Relaxed structures from a DFT study of a C dangling bond (backed by three Si) near the interface of SiO2 on the polar faces of 4H-SiC

They can include metastable forms and reference structures, such as a clean host or a free molecule. Learned potentials proposed many of the starting structures, and made any amorphous part.

A periodic cell (C182H15O126Si240, net moment 1 μB), relaxed in HSE06:
563
Lattice="10.6704 11.089 0 -11.524 11.089 0 -0.8096 0.6209 25.9901" pbc="T T T"
C 4.058 4.633 0.513
C 3.631 15.722 0.514
C 3.169 7.624 0.637
C 2.739 18.713 0.638
C 0.969 5.297 0.727
C -4.944 6.863 0.714
C 6.154 6.862 0.714
C -2.829 9.031 0.712
C 8.272 9.031 0.713
C -3.562 12.136 0.744
C 7.536 12.135 0.745
C -6.59 12.722 0.66
C 4.508 12.722 0.659
C 0.542 16.389 0.734
C 1.886 2.38 0.774
C -1.084 3.051 0.804
C -1.917 6.065 0.814
C -5.794 9.817 0.792
C 5.305 9.817 0.793
C -8.781 10.56 0.773
C 2.32 10.564 0.77
C -0.674 11.206 0.778
C 10.423 11.202 0.781
C 1.459 13.469 0.774
C -1.51 14.141 0.802
C -4.493 14.979 0.791
C 6.603 14.978 0.791
C -2.341 17.156 0.816
C -0.246 19.378 0.817
C 0.184 8.298 0.967
Si 2.749 5.852 1.179
Si -7.898 13.986 1.244
Si 3.2 13.986 1.244
Si 2.323 16.94 1.181
Si -6.224 8.086 1.342
Si 4.876 8.086 1.342
Si -4.067 10.328 1.282
Si 7.033 10.327 1.283
Si -5.79 16.218 1.303
Si 5.307 16.218 1.303
Si 0.606 3.578 1.397
Si -2.363 4.318 1.401
Si -0.231 6.57 1.442
Si -3.246 7.321 1.358
Si 1.91 8.825 1.352
Si -1.13 9.513 1.387
Si -7.065 11.043 1.373
Si 4.036 11.045 1.372
Si -10.066 11.75 1.394
Si 1.032 11.75 1.393
Si -4.929 13.265 1.363
Si 6.169 13.264 1.363
Si 0.179 14.668 1.398
Si -2.788 15.409 1.401
Si -0.654 17.673 1.447
Si -3.672 18.41 1.358
Si 1.466 19.907 1.355
Si -1.544 20.589 1.388
Si -1.893 12.456 1.51
Si 9.205 12.454 1.511
C 2.749 5.842 3.13
C 2.323 16.931 3.132
C -3.223 7.319 3.239
C -6.221 8.072 3.224
C 4.877 8.072 3.224
C 1.91 8.807 3.247
C -4.066 10.313 3.199
C 7.033 10.313 3.2
C -7.064 11.036 3.25
C 4.035 11.037 3.25
C -4.931 13.24 3.247
C 6.166 13.24 3.246
C -7.904 13.987 3.17
C 3.193 13.987 3.17
C -5.798 16.2 3.202
C 5.299 16.2 3.203
C -3.649 18.408 3.239
C 1.477 19.894 3.241
C 0.618 3.607 3.273
C -2.364 4.356 3.272
C -0.224 6.565 3.302
C -1.104 9.526 3.275
C -10.056 11.756 3.271
C 1.041 11.756 3.27
C -1.924 12.478 3.343
C 9.174 12.476 3.344
C 0.192 14.697 3.273
C -2.79 15.446 3.271
C -0.649 17.66 3.298
C -1.526 20.61 3.268
Si 2.34 4.125 3.827
Si 4.446 6.341 3.828
Si -4.507 8.572 3.84
Si 6.591 8.572 3.84
Si -6.216 14.476 3.849
Si 4.881 14.476 3.849
Si 1.914 15.214 3.827
Si 4.019 17.43 3.828
Si 0.21 1.894 3.929
Si -0.655 4.839 3.901
Si -3.662 5.594 3.859
Si 1.496 7.071 3.855
Si -1.518 7.804 3.892
Si -7.492 9.307 3.871
Si 3.61 9.309 3.874
Si 0.617 10.026 3.886
Si 8.724 10.75 3.906
Si -2.377 10.754 3.909
Si -5.356 11.518 3.868
Si 5.744 11.518 3.868
Si -8.341 12.268 3.863
Si 2.757 12.268 3.863
Si -0.217 12.984 3.928
Si -3.228 13.723 3.897
Si 7.87 13.721 3.897
Si -1.08 15.933 3.898
Si -4.088 16.684 3.859
Si 1.069 18.16 3.857
Si -1.944 18.893 3.894
Si 0.19 21.114 3.887
C 2.343 4.125 5.736
C -3.657 5.596 5.749
C 4.452 6.344 5.73
C 1.493 7.073 5.749
C -4.509 8.566 5.738
C 6.589 8.566 5.738
C -6.213 14.47 5.747
C 4.884 14.47 5.747
C 1.916 15.214 5.737
C -4.084 16.685 5.749
C 4.025 17.433 5.73
C 0.2 1.897 5.8
C -0.656 4.848 5.776
C -1.514 7.807 5.773
C -7.491 9.304 5.763
C 3.608 9.305 5.765
C 0.62 10.029 5.779
C -2.376 10.756 5.786
C 8.723 10.754 5.784
C -5.356 11.506 5.758
C 5.742 11.506 5.758
C -8.341 12.262 5.763
C 2.756 12.262 5.763
C -0.227 12.986 5.8
C -3.229 13.721 5.775
C 7.868 13.721 5.775
C -1.082 15.938 5.774
C 1.066 18.162 5.75
C -1.941 18.896 5.774
C 0.193 21.118 5.779
Si 0.64 3.628 6.383
Si -2.371 4.361 6.375
Si 2.762 5.844 6.384
Si -0.217 6.578 6.372
Si -3.234 7.328 6.363
Si -6.214 8.067 6.372
Si 4.884 8.066 6.373
Si 1.907 8.798 6.391
Si -1.088 9.531 6.401
Si -4.085 10.277 6.399
Si 7.014 10.277 6.398
Si -7.062 11.026 6.393
Si 4.037 11.027 6.394
Si -10.043 11.757 6.406
Si 1.054 11.757 6.406
Si -1.947 12.485 6.389
Si 9.151 12.484 6.388
Si -4.94 13.226 6.38
Si 6.157 13.226 6.38
Si -7.912 13.982 6.389
Si 3.185 13.981 6.389
Si 0.213 14.717 6.383
Si -2.798 15.45 6.375
Si -5.796 16.2 6.362
Si 5.301 16.2 6.362
Si 2.335 16.933 6.384
Si -0.643 17.667 6.372
Si -3.661 18.417 6.364
Si 1.48 19.886 6.391
Si -1.514 20.62 6.401
C -0.212 6.583 8.246
C -3.236 7.334 8.237
C -5.799 16.202 8.243
C 5.299 16.202 8.243
C -0.639 17.672 8.246
C -3.663 18.423 8.237
C 0.645 3.629 8.259
C -2.367 4.358 8.251
C 2.759 5.842 8.28
C -6.211 8.065 8.265
C 4.886 8.065 8.266
C -9.19 8.798 8.28
C 1.907 8.798 8.28
C -1.086 9.536 8.283
C -4.084 10.281 8.288
C 7.014 10.281 8.288
C -7.063 11.022 8.287
C 4.034 11.022 8.288
C -10.045 11.76 8.293
C 1.052 11.76 8.293
C -1.948 12.481 8.258
C 9.15 12.48 8.258
C -4.944 13.216 8.26
C 6.153 13.216 8.26
C -7.911 13.975 8.286
C 3.186 13.975 8.286
C 0.218 14.718 8.258
C -2.793 15.447 8.251
C 2.332 16.931 8.28
C -1.513 20.625 8.283
Si -1.057 3.106 8.848
Si -1.935 6.116 8.823
Si -1.483 14.195 8.849
Si -4.533 14.947 8.835
Si 6.564 14.947 8.835
Si -2.361 17.205 8.824
Si 1.053 5.347 8.91
Si -4.933 6.832 8.887
Si -7.908 7.566 8.916
Si 3.189 7.566 8.916
Si 0.198 8.301 8.901
Si -2.801 9.047 8.903
Si -5.789 9.785 8.922
Si 5.308 9.785 8.922
Si -8.765 10.523 8.916
Si 2.332 10.523 8.916
Si -11.761 11.267 8.908
Si -0.664 11.267 8.908
Si -3.65 12.008 8.916
Si 7.447 12.008 8.916
Si -6.642 12.741 8.94
Si 4.456 12.742 8.941
Si -9.614 13.491 8.925
Si 1.483 13.491 8.925
Si -7.49 15.698 8.917
Si 3.607 15.698 8.917
Si 0.626 16.436 8.911
Si -5.36 17.921 8.888
Si -0.229 19.39 8.901
Si -3.228 20.136 8.903
C -1.044 3.093 10.707
C -1.935 6.121 10.67
C -1.471 14.182 10.707
C -4.541 14.937 10.683
C 6.556 14.937 10.683
C -2.361 17.21 10.67
C 1.052 5.342 10.817
C -4.932 6.831 10.782
C -7.904 7.568 10.819
C 3.193 7.568 10.819
C 0.194 8.295 10.789
C -2.802 9.046 10.795
C -5.788 9.784 10.824
C 5.309 9.784 10.824
C -8.769 10.524 10.802
C 2.328 10.524 10.802
C -11.765 11.274 10.797
C -0.668 11.275 10.797
C -3.646 12.012 10.824
C 7.451 12.012 10.824
C -9.616 13.499 10.828
C 1.481 13.499 10.828
C -7.486 15.698 10.821
C 3.611 15.698 10.821
C 0.625 16.431 10.818
C -5.358 17.919 10.782
C -0.233 19.384 10.789
C -3.229 20.135 10.795
C -6.644 12.739 10.867
C 4.453 12.74 10.867
Si -2.365 4.354 11.088
Si -2.792 15.443 11.088
Si -5.326 5.093 11.385
Si -0.258 6.561 11.394
Si -3.215 7.299 11.384
Si -9.2 8.799 11.416
Si 1.897 8.799 11.416
Si -1.084 9.543 11.392
Si -4.078 10.28 11.438
Si 7.019 10.28 11.438
Si -10.052 11.765 11.406
Si 1.045 11.765 11.406
Si -4.919 13.254 11.449
Si 6.178 13.254 11.449
Si -5.753 16.182 11.385
Si -0.685 17.65 11.394
Si -3.642 18.388 11.385
Si -1.511 20.632 11.392
Si -1.51 1.426 11.452
Si 0.603 3.622 11.455
Si 2.764 5.844 11.451
Si -6.196 8.06 11.462
Si 4.901 8.061 11.462
Si -7.076 10.998 11.479
Si 4.021 10.998 11.479
Si -1.937 12.515 11.452
Si -7.923 13.991 11.499
Si 3.174 13.991 11.499
Si 0.177 14.711 11.455
Si 2.337 16.932 11.451
C -2.358 4.337 12.811
C -2.785 15.426 12.811
C -5.28 5.081 13.264
C -0.286 6.531 13.293
C -3.197 7.268 13.278
C -9.22 8.795 13.289
C 1.877 8.796 13.289
C -1.081 9.557 13.26
C -4.078 10.28 13.325
C 7.019 10.28 13.325
C -10.049 11.766 13.261
C 1.049 11.767 13.261
C -5.707 16.17 13.264
C -0.713 17.62 13.293
C -3.624 18.357 13.278
C -1.508 20.646 13.26
C -1.515 1.452 13.426
C 0.563 3.626 13.406
C 2.784 5.858 13.354
C -6.179 8.055 13.402
C 4.919 8.055 13.402
C -7.078 10.98 13.401
C 4.019 10.98 13.401
C -1.942 12.541 13.426
C -4.904 13.267 13.379
C 6.194 13.267 13.379
C 0.136 14.714 13.406
C 2.357 16.947 13.354
C -7.943 14.011 13.459
C 3.155 14.011 13.459
Si -0.905 4.792 13.839
Si -3.46 5.436 13.786
Si -1.502 7.813 13.84
Si -1.331 15.881 13.839
Si -3.886 16.525 13.786
Si -1.929 18.902 13.84
Si -2.742 2.881 13.869
Si -6.543 6.298 13.916
Si 4.555 6.298 13.916
Si 1.42 7.071 13.89
Si -10.48 10.046 13.879
Si 0.617 10.046 13.879
Si -2.369 10.774 13.924
Si 8.728 10.774 13.924
Si -3.169 13.97 13.869
Si 0.993 18.16 13.89
Si 0.223 1.873 13.989
Si 2.245 4.197 14.038
Si -4.433 8.526 13.955
Si 6.664 8.526 13.955
Si -7.543 9.214 14.03
Si 3.554 9.215 14.03
Si -5.355 11.519 13.963
Si 5.742 11.519 13.963
Si -8.364 12.236 13.958
Si 2.733 12.236 13.959
Si -0.203 12.962 13.989
Si -6.176 14.504 13.956
Si 4.921 14.504 13.956
Si 1.818 15.286 14.038
C -2.378 4.406 15.127
C -2.805 15.495 15.127
H 1.26 7.142 15.337
H 0.833 18.231 15.337
O -6.305 6.161 15.544
O 4.792 6.162 15.544
O -1.558 7.942 15.47
O -10.429 10.213 15.523
O 0.668 10.213 15.523
O -1.985 19.032 15.47
O 0.425 1.656 15.648
O -4.105 8.56 15.585
O 6.992 8.561 15.585
O -7.773 8.938 15.647
O 3.323 8.939 15.647
O -2.362 10.511 15.554
O 8.735 10.511 15.554
O -5.462 11.536 15.579
O 5.636 11.535 15.579
O -8.575 12.116 15.587
O 2.522 12.116 15.588
O -0.002 12.745 15.649
O -6.013 14.719 15.586
O 5.085 14.719 15.585
O 1.988 4.486 15.653
O 1.561 15.576 15.653
Si -2.61 9.001 16.119
Si -3.037 20.09 16.119
H -2.395 4.447 16.212
Si -9.998 11.631 16.213
Si 1.099 11.631 16.214
H -2.822 15.535 16.212
Si -6.343 16.003 16.513
Si 4.755 16.003 16.512
H -0.704 1.767 17.084
Si 2.396 5.137 17.088
O 2.439 6.751 17.083
Si -8.025 8.247 17.108
Si 3.071 8.247 17.108
Si -5.311 11.842 17.143
Si 5.788 11.841 17.143
H -1.132 12.855 17.084
Si 1.969 16.226 17.089
O 2.013 17.84 17.084
O -4.08 12.866 17.326
O 7.018 12.865 17.325
O -7.649 15.661 17.396
O 3.448 15.66 17.396
O -4.833 5.278 17.648
O -5.259 16.367 17.648
O -2.347 8.944 17.686
O -6.644 12.555 17.74
O 4.455 12.555 17.739
O -2.774 20.033 17.686
O -6.571 8.192 17.794
O 4.526 8.192 17.794
O -9.878 11.491 17.814
O 1.218 11.491 17.814
O -1.084 1.551 17.944
O -5.039 10.41 17.86
O 6.059 10.409 17.86
O -1.512 12.638 17.944
O -9.023 9.096 18.058
O 2.073 9.096 18.058
O 1.503 4.593 18.322
O 1.078 15.682 18.323
Si -2.922 13.248 18.384
Si 8.176 13.248 18.384
O -2.389 3.781 18.508
O -2.815 14.87 18.508
Si -5.527 9.073 18.637
Si 5.57 9.073 18.637
O -2.156 6.481 18.708
O -2.582 17.57 18.707
Si -2.712 7.989 18.931
Si -9.623 10.319 18.932
Si 1.473 10.319 18.933
Si -3.14 19.077 18.93
O -4.323 8.076 19.038
O -4.75 19.164 19.037
Si -6.979 13.31 19.138
Si 4.118 13.309 19.137
Si -5.228 5.04 19.242
Si -5.654 16.129 19.242
O -8.539 13.701 19.274
O 2.558 13.698 19.271
O -6.05 14.577 19.41
O 5.046 14.577 19.409
Si -2.41 5.074 19.483
Si -2.836 16.163 19.483
Si 1.88 3.718 19.647
Si 1.455 14.804 19.646
H -6.277 5.939 19.713
O 0.067 10.021 19.658
H -6.703 17.028 19.714
O -0.359 21.108 19.655
O -3.351 12.551 19.78
O 7.748 12.552 19.78
O -6.237 9.56 19.989
O 4.861 9.559 19.989
O -3.886 5.23 20.127
O -4.312 16.32 20.127
O 0.526 3.014 20.184
O -8.588 10.66 20.152
O 2.51 10.66 20.152
O 0.099 14.102 20.183
O -2.052 8.596 20.258
O -6.571 12.256 20.281
O 4.528 12.255 20.28
O -2.48 19.684 20.258
O -1.321 4.851 20.646
O -1.746 15.941 20.646
Si -7.042 10.769 20.666
Si 4.056 10.769 20.666
Si -1.008 9.688 20.816
Si -1.435 20.777 20.813
O 2.43 4.665 20.871
O 2.007 15.748 20.872
Si -0.516 3.601 21.289
O -1.853 10.976 21.31
O 9.246 10.976 21.309
Si -2.851 12.254 21.279
Si 8.248 12.254 21.279
Si -0.943 14.689 21.288
O -1.552 2.459 21.735
O -1.981 13.549 21.734
O 1.055 6.702 21.771
O 0.63 17.786 21.765
O -0.243 9.012 22.073
O -0.669 20.098 22.07
Si 1.654 5.249 22.175
O -6.579 10.686 22.218
O 4.518 10.688 22.217
O -4.175 12.028 22.205
O 6.924 12.027 22.205
Si 1.229 16.333 22.174
O 0.413 4.219 22.484
O -0.013 15.306 22.483
Si 0.193 7.637 22.773
Si -0.23 18.722 22.765
Si -5.472 11.529 23.065
Si 5.626 11.531 23.064
O -1.124 6.786 23.221
O -1.547 17.877 23.225
O 2.537 5.492 23.51
O 2.108 16.581 23.51
O -6.299 12.655 23.846
O 4.801 12.661 23.842
O 0.721 19.009 24.049
O -2.269 4.462 24.13
O 1.144 7.917 24.056
O -2.69 15.549 24.129
O -7.401 14.788 24.244
O 3.694 14.789 24.244
O -1.341 2.033 24.34
O -6.025 5.996 24.327
O -7.164 8.187 24.288
O -4.422 8.246 24.306
O 3.931 8.185 24.288
O -4.928 10.65 24.293
O 6.166 10.653 24.295
O -1.77 13.117 24.339
O -6.449 17.084 24.327
O -4.851 19.338 24.306
O -8.719 10.118 24.353
O 2.381 10.117 24.351
O -2.383 10.374 24.361
O -11.099 11.253 24.355
O 0.002 11.256 24.351
O -8.895 12.672 24.386
O 2.205 12.671 24.383
O -2.814 21.468 24.361
Si -1.505 5.876 24.491
Si -1.93 16.964 24.494
Si -7.845 16.262 24.616
Si 3.251 16.263 24.617
Si -5.782 7.517 24.838
Si 5.314 7.517 24.838
Si -8.66 8.564 24.779
Si 2.435 8.563 24.779
Si -3.781 9.673 24.847
Si 7.312 9.677 24.849
Si -7.441 13.292 24.765
Si 3.657 13.293 24.763
Si -9.599 11.325 24.922
Si 1.5 11.324 24.918
Si -1.463 11.625 24.907
Si 9.631 11.631 24.909
Si -2.301 3.123 25.071
Si -2.726 14.209 25.07
O -0.098 5.653 25.31
O -0.524 16.754 25.314
O -2.538 6.765 25.374
O -4.078 13.234 25.36
O 7.021 13.233 25.361
O -2.967 17.852 25.374
H 0.994 3.009 25.67
H -6.633 10.449 25.69
H 4.466 10.449 25.691
H 0.567 14.098 25.67
H -5.273 15.586 25.687
H 5.824 15.586 25.687
H -1.075 19.954 25.713
